Relaxed structures from a DFT study of Mo(NH3)(CO)5 adsorbed on Mo/N-terminated β-Mo2N(001)

They can include metastable forms and reference structures, such as a clean host or a free molecule. Learned potentials proposed many of the starting structures, and made any amorphous part.

A slab (C5H3Mo109N55O5), relaxed in rev-vdW-DF2 with the first 108 atoms held:
177
Lattice="12.7318 0 0 0 12.7318 0 0 0 30" pbc="T T F"
Mo 2.132 0 6
Mo 6.376 0 6
Mo 10.62 0 6
Mo 2.132 4.244 6
Mo 6.376 4.244 6
Mo 10.62 4.244 6
Mo 2.132 8.488 6
Mo 6.376 8.488 6
Mo 10.62 8.488 6
N 0.01 0 6.094
N 4.254 0 6.094
N 8.498 0 6.094
N 0.01 4.244 6.094
N 4.254 4.244 6.094
N 8.498 4.244 6.094
N 0.01 8.488 6.094
N 4.254 8.488 6.094
N 8.498 8.488 6.094
Mo 0.01 2.122 6.189
Mo 4.254 2.122 6.189
Mo 8.498 2.122 6.189
Mo 0.01 6.366 6.189
Mo 4.254 6.366 6.189
Mo 8.498 6.366 6.189
Mo 0.01 10.61 6.189
Mo 4.254 10.61 6.189
Mo 8.498 10.61 6.189
Mo 2.132 2.122 7.997
Mo 6.376 2.122 7.997
Mo 10.62 2.122 7.997
Mo 2.132 6.366 7.997
Mo 6.376 6.366 7.997
Mo 10.62 6.366 7.997
Mo 2.132 10.61 7.997
Mo 6.376 10.61 7.997
Mo 10.62 10.61 7.997
N 2.132 0 8.091
N 6.376 0 8.091
N 10.62 0 8.091
N 2.132 4.244 8.091
N 6.376 4.244 8.091
N 10.62 4.244 8.091
N 2.132 8.488 8.091
N 6.376 8.488 8.091
N 10.62 8.488 8.091
Mo 0.01 0 8.185
Mo 4.254 0 8.185
Mo 8.498 0 8.185
Mo 0.01 4.244 8.185
Mo 4.254 4.244 8.185
Mo 8.498 4.244 8.185
Mo 0.01 8.488 8.185
Mo 4.254 8.488 8.185
Mo 8.498 8.488 8.185
Mo 0.01 2.122 9.993
Mo 4.254 2.122 9.993
Mo 8.498 2.122 9.993
Mo 0.01 6.366 9.993
Mo 4.254 6.366 9.993
Mo 8.498 6.366 9.993
Mo 0.01 10.61 9.993
Mo 4.254 10.61 9.993
Mo 8.498 10.61 9.993
N 2.132 2.122 10.088
N 6.376 2.122 10.088
N 10.62 2.122 10.088
N 2.132 6.366 10.088
N 6.376 6.366 10.088
N 10.62 6.366 10.088
N 2.132 10.61 10.088
N 6.376 10.61 10.088
N 10.62 10.61 10.088
Mo 2.132 0 10.182
Mo 6.376 0 10.182
Mo 10.62 0 10.182
Mo 2.132 4.244 10.182
Mo 6.376 4.244 10.182
Mo 10.62 4.244 10.182
Mo 2.132 8.488 10.182
Mo 6.376 8.488 10.182
Mo 10.62 8.488 10.182
Mo 0.01 0 11.99
Mo 4.254 0 11.99
Mo 8.498 0 11.99
Mo 0.01 4.244 11.99
Mo 4.254 4.244 11.99
Mo 8.498 4.244 11.99
Mo 0.01 8.488 11.99
Mo 4.254 8.488 11.99
Mo 8.498 8.488 11.99
N 0.01 2.122 12.084
N 4.254 2.122 12.084
N 8.498 2.122 12.084
N 0.01 6.366 12.084
N 4.254 6.366 12.084
N 8.498 6.366 12.084
N 0.01 10.61 12.084
N 4.254 10.61 12.084
N 8.498 10.61 12.084
Mo 2.132 2.122 12.178
Mo 6.376 2.122 12.178
Mo 10.62 2.122 12.178
Mo 2.132 6.366 12.178
Mo 6.376 6.366 12.178
Mo 10.62 6.366 12.178
Mo 2.132 10.61 12.178
Mo 6.376 10.61 12.178
Mo 10.62 10.61 12.178
Mo 6.376 12.708 13.927
N 0.01 4.232 14.046
N 4.252 8.479 14.044
N 8.5 8.479 14.044
N 0.01 0.01 14.081
Mo 2.13 4.217 14.129
N 4.26 4.242 14.055
N 8.492 4.242 14.054
Mo 10.622 4.217 14.129
Mo 6.376 8.427 14.12
N 0.01 8.501 14.06
Mo 2.125 8.518 14.148
Mo 10.627 8.518 14.148
N 4.252 12.72 14.062
N 8.5 12.72 14.063
Mo 2.161 0.006 14.208
Mo 10.59 0.006 14.208
Mo 4.129 2.108 14.204
Mo 8.623 2.108 14.204
Mo 6.376 4.296 14.18
Mo 4.237 10.597 14.245
Mo 8.515 10.597 14.245
Mo 0.01 2.132 14.274
Mo 0.01 6.377 14.257
Mo 4.294 6.353 14.251
Mo 8.458 6.353 14.25
Mo 0.01 10.627 14.278
Mo 2.128 6.389 15.947
Mo 10.625 6.389 15.946
Mo 6.377 10.59 15.912
N 6.375 12.651 15.941
Mo 2.217 2.162 16.04
Mo 10.534 2.162 16.041
Mo 0.01 4.346 16.046
Mo 6.376 6.338 16.004
Mo 4.258 8.474 16.027
Mo 8.494 8.474 16.027
Mo 2.141 10.615 15.995
Mo 10.611 10.615 15.995
Mo 0.01 0.015 16.072
Mo 4.211 0.147 16.136
Mo 8.54 0.148 16.137
Mo 6.376 2.062 16.071
Mo 4.233 4.143 16.087
Mo 8.518 4.144 16.086
Mo 0.01 8.472 16.057
N 2.098 4.303 16.255
N 6.376 4.269 16.322
N 10.654 4.304 16.254
N 6.376 8.445 16.271
N 2.14 8.502 16.315
N 10.612 8.502 16.315
N 2.087 12.728 16.386
N 10.664 12.728 16.387
C 4.692 1.798 17.379
C 8.061 1.802 17.379
O 3.791 2.771 17.667
O 8.965 2.773 17.664
O 6.382 10.71 18.112
C 6.385 11.895 18.394
Mo 6.38 1.03 18.761
H 7.143 3.827 18.999
H 5.49 3.766 19.086
N 6.353 3.312 19.403
C 4.935 0.734 20.128
C 7.834 0.755 20.122
H 6.404 3.42 20.419
O 4.099 0.552 20.909
O 8.676 0.59 20.9

A slab (C5H3Mo109N55O5), relaxed in rev-vdW-DF2 with the first 108 atoms held:
177
Lattice="12.7318 0 0 0 12.7318 0 0 0 30" pbc="T T F"
Mo 2.132 0 6
Mo 6.376 0 6
Mo 10.62 0 6
Mo 2.132 4.244 6
Mo 6.376 4.244 6
Mo 10.62 4.244 6
Mo 2.132 8.488 6
Mo 6.376 8.488 6
Mo 10.62 8.488 6
N 0.01 0 6.094
N 4.254 0 6.094
N 8.498 0 6.094
N 0.01 4.244 6.094
N 4.254 4.244 6.094
N 8.498 4.244 6.094
N 0.01 8.488 6.094
N 4.254 8.488 6.094
N 8.498 8.488 6.094
Mo 0.01 2.122 6.189
Mo 4.254 2.122 6.189
Mo 8.498 2.122 6.189
Mo 0.01 6.366 6.189
Mo 4.254 6.366 6.189
Mo 8.498 6.366 6.189
Mo 0.01 10.61 6.189
Mo 4.254 10.61 6.189
Mo 8.498 10.61 6.189
Mo 2.132 2.122 7.997
Mo 6.376 2.122 7.997
Mo 10.62 2.122 7.997
Mo 2.132 6.366 7.997
Mo 6.376 6.366 7.997
Mo 10.62 6.366 7.997
Mo 2.132 10.61 7.997
Mo 6.376 10.61 7.997
Mo 10.62 10.61 7.997
N 2.132 0 8.091
N 6.376 0 8.091
N 10.62 0 8.091
N 2.132 4.244 8.091
N 6.376 4.244 8.091
N 10.62 4.244 8.091
N 2.132 8.488 8.091
N 6.376 8.488 8.091
N 10.62 8.488 8.091
Mo 0.01 0 8.185
Mo 4.254 0 8.185
Mo 8.498 0 8.185
Mo 0.01 4.244 8.185
Mo 4.254 4.244 8.185
Mo 8.498 4.244 8.185
Mo 0.01 8.488 8.185
Mo 4.254 8.488 8.185
Mo 8.498 8.488 8.185
Mo 0.01 2.122 9.993
Mo 4.254 2.122 9.993
Mo 8.498 2.122 9.993
Mo 0.01 6.366 9.993
Mo 4.254 6.366 9.993
Mo 8.498 6.366 9.993
Mo 0.01 10.61 9.993
Mo 4.254 10.61 9.993
Mo 8.498 10.61 9.993
N 2.132 2.122 10.088
N 6.376 2.122 10.088
N 10.62 2.122 10.088
N 2.132 6.366 10.088
N 6.376 6.366 10.088
N 10.62 6.366 10.088
N 2.132 10.61 10.088
N 6.376 10.61 10.088
N 10.62 10.61 10.088
Mo 2.132 0 10.182
Mo 6.376 0 10.182
Mo 10.62 0 10.182
Mo 2.132 4.244 10.182
Mo 6.376 4.244 10.182
Mo 10.62 4.244 10.182
Mo 2.132 8.488 10.182
Mo 6.376 8.488 10.182
Mo 10.62 8.488 10.182
Mo 0.01 0 11.99
Mo 4.254 0 11.99
Mo 8.498 0 11.99
Mo 0.01 4.244 11.99
Mo 4.254 4.244 11.99
Mo 8.498 4.244 11.99
Mo 0.01 8.488 11.99
Mo 4.254 8.488 11.99
Mo 8.498 8.488 11.99
N 0.01 2.122 12.084
N 4.254 2.122 12.084
N 8.498 2.122 12.084
N 0.01 6.366 12.084
N 4.254 6.366 12.084
N 8.498 6.366 12.084
N 0.01 10.61 12.084
N 4.254 10.61 12.084
N 8.498 10.61 12.084
Mo 2.132 2.122 12.178
Mo 6.376 2.122 12.178
Mo 10.62 2.122 12.178
Mo 2.132 6.366 12.178
Mo 6.376 6.366 12.178
Mo 10.62 6.366 12.178
Mo 2.132 10.61 12.178
Mo 6.376 10.61 12.178
Mo 10.62 10.61 12.178
Mo 6.376 0.024 13.926
N 4.252 4.253 14.044
N 8.5 4.253 14.044
N 0.01 8.5 14.046
N 4.252 0.012 14.062
N 8.5 0.012 14.063
N 0.01 4.231 14.06
Mo 2.125 4.214 14.148
Mo 10.627 4.214 14.148
Mo 6.376 4.305 14.12
Mo 2.13 8.515 14.129
N 4.26 8.49 14.055
N 8.492 8.49 14.054
Mo 10.622 8.515 14.129
N 0.01 12.722 14.081
Mo 4.237 2.135 14.245
Mo 8.515 2.134 14.245
Mo 6.376 8.436 14.18
Mo 4.129 10.624 14.204
Mo 8.623 10.624 14.204
Mo 2.161 12.725 14.208
Mo 10.59 12.725 14.209
Mo 0.01 2.105 14.278
Mo 0.01 6.355 14.258
Mo 4.294 6.379 14.251
Mo 8.458 6.379 14.25
Mo 0.01 10.6 14.274
N 6.375 0.081 15.941
Mo 6.377 2.142 15.912
Mo 2.127 6.343 15.947
Mo 10.625 6.343 15.946
Mo 2.141 2.116 15.995
Mo 10.611 2.116 15.995
Mo 4.258 4.258 16.027
Mo 8.494 4.258 16.027
Mo 6.376 6.394 16.004
Mo 0.01 8.386 16.046
Mo 2.217 10.57 16.04
Mo 10.534 10.57 16.041
Mo 0.01 4.26 16.057
Mo 4.234 8.589 16.087
Mo 8.519 8.588 16.087
Mo 6.376 10.67 16.071
Mo 4.211 12.585 16.136
Mo 8.54 12.585 16.137
Mo 0.01 12.717 16.072
N 2.14 4.23 16.315
N 10.612 4.23 16.315
N 6.376 4.287 16.271
N 2.099 8.428 16.255
N 10.654 8.428 16.255
N 6.376 8.463 16.322
N 2.087 0.004 16.387
N 10.664 0.004 16.387
C 4.691 10.934 17.378
C 8.06 10.929 17.379
O 3.789 9.961 17.666
O 8.964 9.959 17.665
O 6.383 2.023 18.112
C 6.386 0.837 18.394
Mo 6.378 11.702 18.761
H 7.121 8.898 18.986
H 5.47 8.975 19.101
N 6.343 9.421 19.403
C 4.934 12.005 20.128
C 7.833 11.974 20.122
H 6.409 9.312 20.418
O 8.674 12.139 20.9
O 4.101 12.192 20.91

A slab (C5H3Mo109N55O5), relaxed in rev-vdW-DF2 with the first 108 atoms held:
177
Lattice="12.7318 0 0 0 12.7318 0 0 0 30" pbc="T T F"
Mo 2.132 0 6
Mo 6.376 0 6
Mo 10.62 0 6
Mo 2.132 4.244 6
Mo 6.376 4.244 6
Mo 10.62 4.244 6
Mo 2.132 8.488 6
Mo 6.376 8.488 6
Mo 10.62 8.488 6
N 0.01 0 6.094
N 4.254 0 6.094
N 8.498 0 6.094
N 0.01 4.244 6.094
N 4.254 4.244 6.094
N 8.498 4.244 6.094
N 0.01 8.488 6.094
N 4.254 8.488 6.094
N 8.498 8.488 6.094
Mo 0.01 2.122 6.189
Mo 4.254 2.122 6.189
Mo 8.498 2.122 6.189
Mo 0.01 6.366 6.189
Mo 4.254 6.366 6.189
Mo 8.498 6.366 6.189
Mo 0.01 10.61 6.189
Mo 4.254 10.61 6.189
Mo 8.498 10.61 6.189
Mo 2.132 2.122 7.997
Mo 6.376 2.122 7.997
Mo 10.62 2.122 7.997
Mo 2.132 6.366 7.997
Mo 6.376 6.366 7.997
Mo 10.62 6.366 7.997
Mo 2.132 10.61 7.997
Mo 6.376 10.61 7.997
Mo 10.62 10.61 7.997
N 2.132 0 8.091
N 6.376 0 8.091
N 10.62 0 8.091
N 2.132 4.244 8.091
N 6.376 4.244 8.091
N 10.62 4.244 8.091
N 2.132 8.488 8.091
N 6.376 8.488 8.091
N 10.62 8.488 8.091
Mo 0.01 0 8.185
Mo 4.254 0 8.185
Mo 8.498 0 8.185
Mo 0.01 4.244 8.185
Mo 4.254 4.244 8.185
Mo 8.498 4.244 8.185
Mo 0.01 8.488 8.185
Mo 4.254 8.488 8.185
Mo 8.498 8.488 8.185
Mo 0.01 2.122 9.993
Mo 4.254 2.122 9.993
Mo 8.498 2.122 9.993
Mo 0.01 6.366 9.993
Mo 4.254 6.366 9.993
Mo 8.498 6.366 9.993
Mo 0.01 10.61 9.993
Mo 4.254 10.61 9.993
Mo 8.498 10.61 9.993
N 2.132 2.122 10.088
N 6.376 2.122 10.088
N 10.62 2.122 10.088
N 2.132 6.366 10.088
N 6.376 6.366 10.088
N 10.62 6.366 10.088
N 2.132 10.61 10.088
N 6.376 10.61 10.088
N 10.62 10.61 10.088
Mo 2.132 0 10.182
Mo 6.376 0 10.182
Mo 10.62 0 10.182
Mo 2.132 4.244 10.182
Mo 6.376 4.244 10.182
Mo 10.62 4.244 10.182
Mo 2.132 8.488 10.182
Mo 6.376 8.488 10.182
Mo 10.62 8.488 10.182
Mo 0.01 0 11.99
Mo 4.254 0 11.99
Mo 8.498 0 11.99
Mo 0.01 4.244 11.99
Mo 4.254 4.244 11.99
Mo 8.498 4.244 11.99
Mo 0.01 8.488 11.99
Mo 4.254 8.488 11.99
Mo 8.498 8.488 11.99
N 0.01 2.122 12.084
N 4.254 2.122 12.084
N 8.498 2.122 12.084
N 0.01 6.366 12.084
N 4.254 6.366 12.084
N 8.498 6.366 12.084
N 0.01 10.61 12.084
N 4.254 10.61 12.084
N 8.498 10.61 12.084
Mo 2.132 2.122 12.178
Mo 6.376 2.122 12.178
Mo 10.62 2.122 12.178
Mo 2.132 6.366 12.178
Mo 6.376 6.366 12.178
Mo 10.62 6.366 12.178
Mo 2.132 10.61 12.178
Mo 6.376 10.61 12.178
Mo 10.62 10.61 12.178
Mo 6.386 0.019 13.977
N 8.506 0.015 14.032
N 8.497 4.242 14.044
N 4.247 4.253 14.043
N 0 8.496 14.048
N 4.26 8.487 14.042
N 4.262 0.012 14.077
N 0.005 4.235 14.06
Mo 2.122 4.212 14.146
Mo 10.624 4.22 14.149
Mo 6.376 4.28 14.124
Mo 2.13 8.509 14.106
N 8.489 8.486 14.092
N 0.015 12.725 14.08
Mo 4.251 2.138 14.248
Mo 4.288 6.373 14.247
Mo 6.367 8.42 14.174
Mo 10.605 8.501 14.174
Mo 4.167 10.625 14.21
Mo 8.613 10.631 14.178
Mo 2.172 12.724 14.207
Mo 10.601 12.715 14.194
Mo 0.01 2.108 14.278
Mo 8.513 2.127 14.259
Mo 8.461 6.376 14.25
Mo 12.719 6.365 14.261
Mo 0.025 10.604 14.256
Mo 6.362 2.13 15.939
Mo 2.108 6.338 15.939
N 6.447 0.056 16.017
Mo 2.146 2.114 15.989
Mo 10.621 2.125 15.991
Mo 4.258 4.261 16.025
Mo 8.499 4.259 16.026
Mo 6.373 6.376 16.004
Mo 10.601 6.36 15.975
Mo 12.706 8.445 16.048
Mo 2.215 10.563 16.022
Mo 0.009 4.265 16.055
Mo 4.213 8.561 16.069
Mo 8.499 8.691 16.117
Mo 6.349 10.633 16.077
Mo 10.543 10.589 16.062
Mo 8.591 12.596 16.098
Mo 0.046 12.712 16.073
N 2.068 8.42 16.217
Mo 4.248 12.584 16.157
N 2.14 4.226 16.315
N 10.615 4.239 16.315
N 6.378 4.265 16.276
N 6.359 8.428 16.32
N 10.62 8.454 16.333
N 2.123 0.003 16.387
N 10.705 0.012 16.366
C 8.392 10.691 17.049
C 4.647 10.832 17.307
O 3.703 9.915 17.63
O 6.211 2.021 18.145
O 8.295 11.472 18.128
C 5.992 0.862 18.439
H 6.222 8.863 18.748
Mo 5.999 11.746 18.874
N 6.516 9.543 19.46
H 7.534 9.457 19.55
C 4.234 11.849 19.725
O 3.192 11.911 20.236
H 6.1 9.26 20.351
C 6.717 12.35 20.666
O 7.03 0.007 21.71
